Relaxed surfaces of Ga3O3N (R-3m)

Miller indices refer to the conventional cell with roughly a = 5.9 Å, c = 14.7 Å. A slab's termination, or an adsorbate's site, needn't be the most stable one. Unless it was free, the lattice is the bulk crystal's, which may come from another functional.

A (10-10) slab (42 Ga, 14 N and 42 O atoms), relaxed in r2SCAN+rVV10:
98
Lattice="5.8275 0 0 0 14.5224 0 0 0 25.7867" pbc="T T F"
O 1.383 12.733 6.748
O 4.405 12.718 6.754
N 5.8 0.957 7.321
Ga 5.805 13.565 7.439
Ga 2.891 12.613 7.61
N 5.8 7.965 7.85
O 2.888 0.796 8.035
O 2.885 8.384 8.127
Ga 5.799 9.779 8.149
Ga 1.343 1.691 8.208
Ga 4.433 1.691 8.211
O 1.509 3.53 8.468
O 4.266 3.532 8.469
Ga 1.447 7.287 8.76
Ga 4.324 7.289 8.759
O 1.426 10.671 8.789
O 4.345 10.669 8.794
Ga 5.802 4.05 9.328
Ga 2.888 4.376 9.45
N 2.887 6.207 9.502
Ga 2.884 9.651 9.477
N 2.888 12.867 9.515
O 5.802 5.879 9.641
O 5.802 13.213 9.556
Ga 2.887 0.116 9.893
O 1.365 1.155 10.218
O 4.41 1.155 10.218
Ga 1.387 11.942 10.29
Ga 4.385 11.942 10.293
O 1.459 8.385 10.501
O 4.315 8.384 10.502
Ga 5.801 14.462 11.043
O 2.886 10.759 11.15
N 5.801 3.549 11.168
O 2.887 3.677 11.193
Ga 2.887 7.322 11.326
N 5.801 11.05 11.295
Ga 5.8 9.166 11.385
Ga 5.801 5.452 11.487
Ga 1.428 2.399 11.843
Ga 4.346 2.4 11.843
O 1.381 13.358 11.936
O 4.393 13.359 11.936
O 1.541 6.073 12.223
O 4.233 6.073 12.223
O 5.801 1.215 12.612
N 2.887 1.427 12.7
Ga 2.887 4.841 12.893
Ga 2.887 10.144 12.913
Ga 5.803 12.102 12.893
Ga 2.887 14.06 12.874
N 2.887 8.255 13.086
O 5.801 8.467 13.175
O 1.541 3.608 13.564
O 4.233 3.608 13.564
Ga 1.428 7.282 13.944
Ga 4.346 7.282 13.944
O 1.381 10.846 13.851
O 4.393 10.845 13.851
Ga 5.801 4.23 14.3
Ga 5.8 0.516 14.402
Ga 2.887 2.359 14.46
N 5.801 13.154 14.492
O 2.887 6.005 14.594
N 5.801 6.133 14.619
O 2.886 13.445 14.637
Ga 5.801 9.742 14.744
O 1.459 1.297 15.285
O 4.315 1.298 15.285
Ga 1.387 12.262 15.496
Ga 4.385 12.262 15.493
O 1.365 8.526 15.568
O 4.41 8.526 15.568
Ga 2.887 9.566 15.893
O 5.802 3.803 16.146
O 5.802 10.991 16.231
Ga 2.884 0.031 16.309
N 2.887 3.475 16.285
Ga 2.888 5.305 16.337
N 2.888 11.337 16.272
Ga 5.802 5.631 16.459
Ga 1.447 2.394 17.026
Ga 4.324 2.393 17.027
O 1.426 13.534 16.997
O 4.345 13.535 16.993
O 1.509 6.151 17.318
O 4.266 6.15 17.318
Ga 1.343 7.991 17.579
Ga 4.433 7.99 17.575
Ga 5.799 14.425 17.638
O 2.885 1.298 17.66
O 2.888 8.886 17.752
N 5.8 1.716 17.936
Ga 2.891 11.591 18.177
Ga 5.805 10.639 18.348
N 5.8 8.725 18.466
O 1.383 11.471 19.039
O 4.405 11.486 19.033

A (10-10) slab (42 Ga, 14 N and 42 O atoms), relaxed in r2SCAN+rVV10 with the first 42 atoms held:
98
Lattice="5.8275 0 0 0 14.5224 0 0 0 24.9811" pbc="T T F"
O 1.518 8.511 10.335
O 4.309 8.511 10.335
O 1.395 1.171 10.405
O 4.432 1.171 10.405
Ga 1.457 12.102 10.37
Ga 4.371 12.102 10.37
O 2.914 10.853 11.14
Ga 0 0 11.211
N 0 3.386 11.211
Ga 0 5.274 11.211
Ga 2.914 7.261 11.211
Ga 0 9.248 11.211
N 0 11.136 11.211
O 2.914 3.67 11.282
O 1.395 13.351 12.017
O 4.432 13.351 12.017
Ga 1.457 2.42 12.052
Ga 4.371 2.42 12.052
O 1.518 6.012 12.088
O 4.309 6.012 12.088
O 0 1.171 12.822
N 2.914 1.455 12.893
Ga 2.914 4.841 12.893
N 2.914 8.227 12.893
Ga 2.914 10.115 12.893
Ga 0 12.102 12.893
Ga 2.914 14.089 12.893
O 0 8.511 12.964
O 1.518 3.67 13.699
O 4.309 3.67 13.699
Ga 1.457 7.261 13.735
Ga 4.371 7.261 13.735
O 1.395 10.853 13.77
O 4.432 10.853 13.77
O 2.914 6.012 14.505
Ga 0 0.434 14.576
Ga 2.914 2.42 14.576
Ga 0 4.407 14.576
N 0 6.296 14.576
Ga 0 9.682 14.576
N 0 13.068 14.576
O 2.914 13.351 14.647
O 1.424 13.139 6.889
O 4.414 13.149 6.889
O 1.375 5.708 7.037
Ga 4.179 2.134 7.138
Ga 1.667 2.161 7.17
O 4.438 5.996 7.226
N 0.008 1.365 7.655
Ga 2.921 12.701 7.728
Ga 0.008 13.876 7.695
Ga 5.798 4.97 7.935
O 2.923 1.047 7.999
N 0.151 8.289 7.951
O 3.059 8.461 7.963
Ga 1.723 7.165 8.09
Ga 0.008 10.097 8.186
O 1.408 3.514 8.611
O 4.442 3.553 8.554
Ga 4.462 7.293 8.624
O 1.546 10.9 8.733
O 4.298 10.883 8.736
Ga 2.914 4.378 9.438
Ga 2.886 9.658 9.422
Ga 0.005 2.402 9.493
O 5.79 5.989 9.545
N 2.888 6.244 9.505
N 2.916 13.083 9.606
O 0.002 13.368 9.638
Ga 2.914 0.391 9.696
O 1.39 8.519 15.193
Ga 4.301 12.083 15.212
O 1.51 1.167 15.448
O 4.318 1.119 15.475
Ga 1.41 12.105 15.505
O 4.446 8.539 15.702
O 5.814 10.903 16.155
O 0.005 3.581 16.277
Ga 3.009 5.322 16.275
N 2.928 11.099 16.302
Ga 2.89 14.47 16.344
N 2.953 3.419 16.381
Ga 0.21 7.369 16.367
Ga 2.712 9.137 16.403
Ga 1.501 2.308 17.105
Ga 4.344 2.262 17.119
O 1.461 5.946 17.117
O 1.483 13.342 17.113
O 4.505 6.077 17.201
O 4.356 13.386 17.281
Ga 0.032 4.925 17.556
N 1.364 8.585 17.742
Ga 0.082 14.351 17.702
O 2.903 1.168 17.766
Ga 0.246 9.984 17.838
Ga 3.782 11.711 17.821
N 0.018 1.614 18.066
O 4.869 10.811 18.886

A (10-10) slab (42 Ga, 14 N and 42 O atoms), relaxed in r2SCAN+rVV10 with the first 42 atoms held:
98
Lattice="5.8275 0 0 0 14.5224 0 0 0 24.9811" pbc="T T F"
O 1.518 8.511 10.335
O 4.309 8.511 10.335
O 1.395 1.171 10.405
O 4.432 1.171 10.405
Ga 1.457 12.102 10.37
Ga 4.371 12.102 10.37
O 2.914 10.853 11.14
Ga 0 0 11.211
N 0 3.386 11.211
Ga 0 5.274 11.211
Ga 2.914 7.261 11.211
Ga 0 9.248 11.211
N 0 11.136 11.211
O 2.914 3.67 11.282
O 1.395 13.351 12.017
O 4.432 13.351 12.017
Ga 1.457 2.42 12.052
Ga 4.371 2.42 12.052
O 1.518 6.012 12.088
O 4.309 6.012 12.088
O 0 1.171 12.822
N 2.914 1.455 12.893
Ga 2.914 4.841 12.893
N 2.914 8.227 12.893
Ga 2.914 10.115 12.893
Ga 0 12.102 12.893
Ga 2.914 14.089 12.893
O 0 8.511 12.964
O 1.518 3.67 13.699
O 4.309 3.67 13.699
Ga 1.457 7.261 13.735
Ga 4.371 7.261 13.735
O 1.395 10.853 13.77
O 4.432 10.853 13.77
O 2.914 6.012 14.505
Ga 0 0.434 14.576
Ga 2.914 2.42 14.576
Ga 0 4.407 14.576
N 0 6.296 14.576
Ga 0 9.682 14.576
N 0 13.068 14.576
O 2.914 13.351 14.647
O 1.415 13.147 6.887
O 4.417 13.06 6.913
Ga 4.125 2.096 7.046
O 0.844 5.837 7.006
Ga 1.639 2.146 7.122
N 5.792 1.358 7.624
N 0.172 8.494 7.699
Ga 2.895 12.677 7.749
Ga 5.814 13.878 7.684
O 2.895 1.064 8.017
Ga 1.57 7.223 8.038
O 2.948 8.519 7.992
O 3.829 6.087 8.107
Ga 0.023 10.263 8.065
Ga 5.58 5.018 8.154
Ga 4.561 7.746 8.531
O 1.332 3.488 8.583
O 4.394 3.549 8.578
O 1.56 10.988 8.712
O 4.285 10.881 8.762
N 2.817 6.099 9.275
Ga 2.809 9.705 9.449
Ga 5.805 2.355 9.469
Ga 2.805 4.221 9.461
O 0.045 6.104 9.624
N 2.918 13.089 9.623
O 0 13.373 9.639
Ga 2.911 0.387 9.691
O 1.387 8.517 15.19
Ga 4.3 12.085 15.214
O 1.511 1.168 15.442
O 4.316 1.12 15.469
Ga 1.409 12.107 15.51
O 4.443 8.537 15.688
O 5.814 10.901 16.155
O 0.006 3.585 16.274
Ga 3.015 5.325 16.281
N 2.928 11.097 16.301
Ga 2.89 14.474 16.345
N 2.954 3.421 16.374
Ga 0.206 7.351 16.369
Ga 2.71 9.133 16.399
Ga 1.499 2.316 17.102
Ga 4.348 2.27 17.115
O 1.456 5.942 17.101
O 1.483 13.343 17.111
O 4.521 6.079 17.185
O 4.356 13.382 17.277
Ga 0.038 4.912 17.597
N 1.369 8.582 17.741
Ga 0.08 14.35 17.7
O 2.904 1.174 17.762
Ga 0.25 9.979 17.838
Ga 3.785 11.707 17.819
N 0.018 1.611 18.059
O 4.871 10.807 18.884

A (01-12) slab (36 Ga, 12 N and 36 O atoms), relaxed in r2SCAN+rVV10 with the first 30 atoms held:
84
Lattice="5.8952 0 0 0 11.655 0 0 0 26.3724" pbc="T T F"
Ga 4.714 2.914 11.114
Ga 4.714 8.741 11.114
N 2.915 0 11.913
N 2.915 5.828 11.913
O 0.177 0 11.972
O 0.177 5.828 11.972
Ga 1.642 1.457 12.052
O 3.108 2.914 12.133
Ga 1.642 4.371 12.052
Ga 1.642 7.284 12.052
O 3.108 8.741 12.133
Ga 1.642 10.198 12.052
N 0.369 2.914 12.192
N 0.369 8.741 12.192
Ga 4.466 0 12.991
Ga 4.466 5.828 12.991
O 1.728 1.518 14.118
O 4.571 1.518 14.131
Ga 0.202 2.914 14.124
Ga 3.15 2.914 14.124
O 1.728 4.309 14.118
O 4.571 4.309 14.131
O 1.728 7.346 14.118
O 4.571 7.346 14.131
Ga 0.202 8.741 14.124
Ga 3.15 8.741 14.124
O 1.728 10.137 14.118
O 4.571 10.137 14.131
Ga 1.833 0 15.258
Ga 1.833 5.828 15.258
N 5.651 8.711 7.633
O 2.616 9.224 7.626
Ga 1.824 10.924 7.616
N 5.774 2.904 7.683
N 3.443 0.051 7.942
Ga 4.457 1.633 7.95
O 3.098 2.96 7.923
Ga 4.665 7.205 7.909
Ga 4.534 4.312 7.957
N 3.373 5.865 7.984
Ga 4.533 10.124 7.982
O 0.166 11.523 7.951
O 0.008 5.777 8.082
Ga 1.442 2.962 8.718
Ga 1.283 8.568 8.758
O 1.586 1.373 9.935
Ga 3.068 5.818 9.94
O 1.549 10.269 9.904
Ga 0.157 0.016 9.979
Ga 3.135 0.058 10.009
O 4.63 1.381 9.977
O 1.565 4.433 9.98
O 4.578 4.411 10.013
Ga 0.121 5.778 9.986
O 1.56 7.2 9.968
O 4.601 7.246 10.004
O 4.589 10.275 9.981
N 0.059 2.913 16.116
Ga 4.661 7.275 16.15
N 0.036 8.741 16.109
O 3.186 8.742 16.144
O 3.189 2.913 16.171
O 0.233 5.862 16.236
Ga 4.661 10.207 16.154
O 0.233 11.62 16.236
Ga 4.653 1.486 16.293
Ga 4.653 4.343 16.289
N 3.396 5.842 16.26
N 3.396 11.641 16.259
Ga 1.597 8.741 17.232
Ga 1.592 2.914 17.282
Ga 3.154 0.043 18.148
Ga 3.155 5.784 18.147
Ga 0.326 0.03 18.183
Ga 0.326 5.797 18.183
O 4.719 1.148 18.301
O 1.727 1.327 18.334
O 1.727 4.5 18.334
O 4.719 4.679 18.3
O 1.708 7.16 18.355
O 4.679 7.206 18.379
O 1.708 10.323 18.355
O 4.679 10.275 18.377
Ga 4.611 8.741 19.371

A (11-20) slab (24 Ga, 8 N and 24 O atoms), relaxed in r2SCAN+rVV10:
56
Lattice="5.8952 0 0 0.1346 8.2883 0 0 0 25.7179" pbc="T T F"
O 5.635 7.462 7.12
O 3.711 4.256 7.252
Ga 4.93 5.774 7.383
O 0.522 4.785 7.636
Ga 2.187 5.015 8.203
O 5.836 1.947 8.42
Ga 4.269 2.926 8.424
N 2.818 1.755 8.475
N 3.433 6.439 8.517
Ga 5.8 0.12 8.579
Ga 3.089 8.264 8.775
Ga 1.417 2.264 9.594
O 1.471 8.016 9.771
O 1.793 4.112 9.948
O 4.508 4.107 10.033
O 4.65 8.205 10.026
Ga 4.422 6.19 10.151
N 0.394 2.151 11.279
Ga 3.123 4.013 11.405
Ga 0.168 4.076 11.362
N 5.842 5.984 11.394
Ga 1.479 7.051 11.397
Ga 4.726 1.107 11.489
O 3.161 2.085 11.494
O 3.089 6.065 11.505
Ga 1.67 1.929 12.714
O 1.699 4.056 12.759
O 4.545 4.082 12.849
O 1.665 8.226 12.869
Ga 4.685 6.073 13.003
O 4.714 8.2 12.959
O 0.074 1.921 14.213
Ga 1.845 5.251 14.229
O 0.281 6.229 14.224
N 2.827 1.84 14.324
Ga 4.36 2.907 14.321
Ga 0.243 8.157 14.313
N 3.409 6.295 14.439
Ga 3.183 8.22 14.356
Ga 1.407 2.045 15.567
O 1.635 4.061 15.692
O 1.628 8.251 15.685
O 4.808 8.256 15.769
O 4.351 3.872 15.947
Ga 4.432 6.408 16.124
Ga 0.074 4.12 16.943
Ga 2.92 4.264 17.139
N 0.418 2.295 17.201
N 5.833 5.9 17.243
O 2.955 6.091 17.297
Ga 1.389 7.07 17.294
Ga 5.068 0.871 17.515
O 3.402 0.641 18.082
Ga 1.915 1.63 18.335
O 0.696 0.112 18.466
O 2.62 3.318 18.597

A (02-21) slab (30 Ga, 10 N and 30 O atoms), relaxed in r2SCAN+rVV10 with the first 26 atoms held:
70
Lattice="5.8275 0 0 -2.9138 9.8267 0 0 0 25.791" pbc="T T F"
O 1.518 0.428 10.769
O 4.309 0.428 10.769
N 0 5.627 10.783
Ga 0 8.963 11.363
N 2.914 2.472 11.942
O -1.395 7.671 11.956
O 1.395 7.671 11.956
O 0 2.74 12.061
Ga 2.914 4.333 12.266
Ga 1.457 1.377 12.606
Ga 4.371 1.377 12.606
Ga 0 6.29 12.606
Ga 2.914 8.247 12.946
O 2.914 0.014 13.151
N 0 0.281 13.269
O -1.395 4.909 13.255
O 1.395 4.909 13.255
Ga 0 3.617 13.849
O 1.395 2.326 14.442
O 4.432 2.326 14.442
N 0 6.953 14.428
O 2.914 7.221 14.547
Ga 0 8.814 14.752
Ga 0 0.945 15.092
Ga -1.457 5.858 15.092
Ga 1.457 5.858 15.092
O -1.377 8.346 6.824
O 1.377 8.346 6.824
N 0 3.229 6.939
O 2.914 3.395 7.214
Ga 2.914 7.891 7.546
Ga 0 4.956 7.569
Ga 1.432 2.195 7.695
Ga 4.395 2.195 7.695
Ga 0 8.968 7.814
N 2.914 1.02 8.231
O 0 0.953 8.255
O -1.501 5.724 8.272
O 1.501 5.724 8.272
Ga 2.914 4.491 8.768
O 1.513 3.145 9.51
O 4.315 3.145 9.51
N 2.914 7.872 9.458
O 0 8.06 9.594
Ga 2.914 9.735 9.792
Ga -1.452 6.714 10.027
Ga 1.452 6.714 10.027
Ga 2.914 1.791 10.093
Ga 0 3.757 10.468
O 2.914 5.365 10.649
Ga 2.914 2.886 15.385
O 0 4.509 15.668
N 2.914 4.752 15.706
O -1.508 9.394 15.731
O 1.508 9.394 15.731
Ga 2.914 8.09 16.355
O 2.914 1.868 16.989
N 0 1.656 17.061
O -1.542 6.746 17.052
O 1.542 6.746 17.052
Ga 0 3.545 17.324
Ga 2.914 5.287 17.515
Ga 1.436 0.409 17.572
Ga 4.391 0.409 17.572
Ga 0 7.608 17.701
O 2.914 9.014 17.986
O 1.559 4.128 18.277
O 4.268 4.128 18.277
N 0 9.32 18.324
Ga 2.914 2.824 18.679

A (02-21) slab (60 Ga, 20 N and 60 O atoms), relaxed in r2SCAN+rVV10:
140
Lattice="10.2496 0 0 3.3133 11.1741 0 0 0 26.3707" pbc="T T F"
O 10.093 4.433 7.37
O 10.989 7.548 7.375
N 6.359 10.285 7.438
Ga 10.003 0.065 7.543
O 9.25 1.691 7.502
N 4.633 4.692 7.455
O 11.795 10.3 7.498
O 4.201 1.854 7.81
O 5.824 7.337 7.774
Ga 6.273 4.201 8.086
Ga 10.587 5.976 8.093
Ga 8.022 9.792 8.073
Ga 2.709 0.782 8.225
Ga 3.32 3.604 8.235
Ga 4.164 6.343 8.24
Ga 5.174 9.043 8.234
Ga 7.641 0.782 8.291
Ga 10.291 3.035 8.459
Ga 11.952 8.598 8.451
O 6.749 2.467 8.722
N 3.52 8.131 8.745
O 9.285 11.039 8.703
N 1.83 2.442 8.762
O 7.505 5.303 8.835
O 2.348 5.377 8.806
O 8.351 8.186 8.83
O 4.171 10.929 8.901
Ga 6.841 7.044 9.296
Ga 5.094 1.581 9.427
N 10.057 6.13 9.98
O 3.48 0.535 10.079
N 8.307 0.578 10.079
O 4.239 3.269 10.093
O 5.056 6.146 10.079
O 5.896 8.844 10.08
O 9.386 3.264 10.165
O 11.058 8.905 10.154
Ga 10.075 0.048 10.505
Ga 8.509 5.062 10.511
Ga 11.813 5.617 10.493
Ga 9.339 7.867 10.506
Ga 2.533 2.273 10.675
Ga 4.239 7.877 10.671
Ga 7.69 2.287 10.78
Ga 10.175 10.655 10.775
Ga 5.243 4.557 11.076
O 7.639 6.845 11.141
Ga 6.907 10.083 11.074
O 5.955 1.279 11.197
N 7.044 4.008 11.348
N 8.706 9.555 11.341
O 0.842 1.353 11.363
O 1.64 3.96 11.365
O 2.533 6.956 11.364
O 3.282 9.581 11.364
Ga 11.881 8.606 11.939
Ga 10.229 3.07 11.957
N 3.197 2.085 12.518
O 9.409 4.762 12.549
O 10.268 7.633 12.542
N 4.871 7.68 12.527
O 8.606 2.069 12.559
O 11.063 10.334 12.553
O 4.27 4.81 12.666
O 5.935 10.402 12.654
Ga 4.979 1.564 12.817
Ga 6.67 7.14 12.775
Ga 1.734 1.005 13.185
Ga 2.563 3.799 13.189
Ga 7.714 3.925 13.188
Ga 3.391 6.592 13.185
Ga 9.318 9.26 13.183
Ga 4.218 9.386 13.181
Ga 8.739 0.446 13.553
Ga 10.361 6.045 13.596
O 0.847 2.783 13.717
O 2.511 8.375 13.705
O 5.968 2.851 13.817
N 1.91 5.505 13.844
O 6.763 5.552 13.828
O 7.622 8.423 13.821
O 8.425 11.116 13.812
N 3.585 11.1 13.853
Ga 5.15 4.579 14.431
Ga 6.802 10.114 14.413
O 2.626 0.658 15.008
O 3.499 3.604 15.006
N 8.325 3.63 15.029
O 4.248 6.229 15.007
O 5.141 9.225 15.006
N 9.987 9.177 15.023
O 7.762 0.732 15.174
O 9.392 6.34 15.229
Ga 10.124 3.102 15.297
Ga 11.788 8.628 15.294
Ga 6.856 2.53 15.595
Ga 9.341 10.897 15.591
Ga 2.542 5.308 15.7
Ga 4.249 10.912 15.696
Ga 3.643 1.962 15.866
Ga 7.692 5.318 15.865
Ga 5.218 7.568 15.878
Ga 8.522 8.123 15.86
O 5.973 4.28 16.216
O 7.645 9.921 16.206
N 5.411 1.433 16.291
O 10.237 1.476 16.291
O 11.135 4.341 16.291
O 11.975 7.039 16.291
O 12.792 9.916 16.278
N 6.974 7.055 16.39
Ga 8.624 0.429 16.944
Ga 10.19 6.141 17.075
O 2.61 2.256 17.47
O 8.68 4.999 17.54
O 9.526 7.882 17.535
N 3.262 5.053 17.626
O 4.433 7.808 17.564
N 4.952 10.743 17.609
O 10.282 10.718 17.648
O 7.746 2.146 17.667
Ga 5.079 4.587 17.92
Ga 6.74 10.15 17.912
Ga 0.76 1.228 18.146
Ga 6.077 1.229 18.08
Ga 1.607 4.142 18.136
Ga 2.617 6.842 18.13
Ga 3.461 9.581 18.136
Ga 9.009 3.393 18.298
Ga 6.444 7.209 18.277
Ga 10.758 8.984 18.285
O 9.517 0.156 18.561
O 11.207 5.848 18.597
Ga 3.715 1.946 18.828
O 4.467 0.32 18.869
O 5.236 2.885 18.872
N 10.672 2.9 18.933
N 12.398 8.493 18.916
O 6.042 5.637 18.995
O 6.938 8.752 19.001
